Relaxed structures from a DFT study of these cases:
- the etch step (*Ge)2(*GeH)SiH + H(g) → (*Ge)(*GeH)SiH2 + *Ge• (H• breaking the Si-Ge back bond, from the Si side; Ge in place of three of the site's Si neighbours) on Si(100)-(2×1), with one H on each dimer atom
- the etch step H(g) → H (on its neighbour Ge), with the surface's Si-Ge parted (the first reaction of H• near the Si-Ge back bond of (*Ge)2(*GeH)SiH; Ge in place of three of the site's Si neighbours) on Si(100)-(2×1), with one H on each dimer atom

They can include metastable forms and reference structures, such as a clean host or a free molecule. Learned potentials proposed many of the starting structures, and made any amorphous part.

A slab (Ge3H25Si53, net moment 1 μB), relaxed in r2SCAN+rVV10 with the first 32 atoms held:
81
Lattice="10.8715 0 0 0 10.8715 0 0 0 25" pbc="T T F"
H 0.806 0.806 6.006
H 6.239 0.804 6
H 1.912 1.912 6.006
H 7.35 1.914 6
H 3.524 3.524 6.006
H 8.957 3.522 6
H 4.63 4.63 6.006
H 10.068 4.632 6
H 0.804 6.239 6
H 6.242 6.242 6.006
H 7.348 7.348 6.006
H 1.914 7.35 6
H 3.522 8.957 6
H 8.959 8.959 6.006
H 4.632 10.068 6
H 10.066 10.066 6.006
Si 0 0 6.928
Si 5.436 0 6.928
Si 2.718 2.718 6.928
Si 8.154 2.718 6.928
Si 0 5.436 6.928
Si 5.436 5.436 6.928
Si 2.718 8.154 6.928
Si 8.154 8.154 6.928
Si 4.077 1.359 8.287
Si 9.513 1.359 8.287
Si 1.359 4.077 8.287
Si 6.795 4.077 8.287
Si 4.077 6.795 8.287
Si 9.513 6.795 8.287
Si 1.359 9.513 8.287
Si 6.795 9.513 8.287
Si 8.127 0.025 9.644
Si 5.459 2.69 9.64
Si 2.695 5.455 9.646
Si 0.018 8.129 9.638
Si 5.414 8.169 9.642
Si 2.732 10.868 9.638
Si 10.853 2.743 9.652
Si 8.188 5.408 9.651
Si 1.364 1.374 10.941
Si 4.071 4.059 10.916
Si 6.79 6.78 10.921
Si 9.504 9.505 10.911
Si 6.792 1.361 11.088
Si 9.533 4.081 11.107
Si 1.353 6.797 11.075
Si 4.076 9.527 11.051
Si 10.855 0 12.222
Si 5.429 5.4 12.23
Si 8.148 8.143 12.232
Si 2.744 2.715 12.272
Si 2.683 8.203 12.432
Si 8.149 2.725 12.49
Si 0.019 5.459 12.518
Si 5.436 10.849 12.475
Si 9.563 1.264 13.711
Si 4 1.378 13.73
Si 6.72 4.161 13.735
Ge 4.159 6.793 13.661
Si 9.429 6.876 13.735
Si 6.869 9.425 13.723
Si 1.256 9.589 13.713
Ge 1.472 4.017 13.833
Si 2.192 0.476 14.948
Si 10.351 8.664 14.948
Si 8.646 10.36 14.943
Si 0.462 2.15 14.952
Ge 5.042 3.08 15.048
Si 7.646 5.946 14.957
Si 5.956 7.652 14.968
Si 3.082 4.383 15.61
H 3.302 5.728 16.201
H 2.572 0.081 16.337
H 0.071 2.502 16.348
H 8.029 5.556 16.346
H 10.743 8.29 16.339
H 8.264 10.75 16.332
H 5.624 2.508 16.352
H 5.562 8.039 16.355
H 2.493 3.565 16.721

A slab (Ge3H25Si53, net moment 1 μB), relaxed in r2SCAN+rVV10 with the first 32 atoms held:
81
Lattice="10.8715 0 0 0 10.8715 0 0 0 25" pbc="T T F"
H 0.806 0.806 6.005
H 6.239 0.804 6
H 1.912 1.912 6.005
H 7.35 1.914 6
H 3.524 3.524 6.005
H 8.957 3.522 6
H 4.63 4.63 6.005
H 10.068 4.632 6
H 0.804 6.239 6
H 6.242 6.242 6.005
H 7.348 7.348 6.005
H 1.914 7.35 6
H 3.522 8.957 6
H 8.959 8.959 6.005
H 4.632 10.068 6
H 10.066 10.066 6.005
Si 0 0 6.928
Si 5.436 0 6.928
Si 2.718 2.718 6.928
Si 8.154 2.718 6.928
Si 0 5.436 6.928
Si 5.436 5.436 6.928
Si 2.718 8.154 6.928
Si 8.154 8.154 6.928
Si 4.077 1.359 8.287
Si 9.513 1.359 8.287
Si 1.359 4.077 8.287
Si 6.795 4.077 8.287
Si 4.077 6.795 8.287
Si 9.513 6.795 8.287
Si 1.359 9.513 8.287
Si 6.795 9.513 8.287
Si 8.129 0.027 9.643
Si 5.464 2.695 9.64
Si 10.856 2.74 9.641
Si 8.157 5.422 9.638
Si 2.698 5.458 9.646
Si 0.024 8.136 9.637
Si 5.411 8.173 9.651
Si 2.746 10.838 9.651
Si 1.373 1.363 10.921
Si 4.094 4.083 10.915
Si 6.779 6.791 10.941
Si 9.519 9.52 10.91
Si 6.793 1.361 11.087
Si 9.498 4.077 11.05
Si 1.357 6.801 11.074
Si 4.073 9.492 11.107
Si 0.01 0.005 12.231
Si 2.755 2.722 12.23
Si 8.152 8.171 12.221
Si 5.439 5.41 12.272
Si 10.82 5.472 12.43
Si 5.43 0.003 12.489
Si 8.176 2.718 12.474
Si 2.694 8.135 12.518
Si 9.6 1.284 13.721
Si 3.994 1.432 13.735
Ge 1.352 3.989 13.656
Si 6.776 4.154 13.73
Si 9.435 6.899 13.712
Si 6.89 9.463 13.711
Si 1.277 9.596 13.735
Ge 4.138 6.682 13.832
Si 7.677 5.961 14.948
Si 10.36 8.674 14.948
Si 8.665 10.379 14.943
Si 2.209 0.506 14.957
Si 0.5 2.193 14.971
Ge 5.076 3.11 15.048
Si 6.005 7.692 14.952
Si 3.775 5.07 15.609
H 2.427 4.849 16.198
H 2.599 0.124 16.347
H 8.075 5.581 16.336
H 5.653 8.081 16.348
H 10.736 8.282 16.338
H 8.276 10.762 16.332
H 5.649 2.529 16.352
H 0.113 2.589 16.357
H 4.586 5.66 16.722
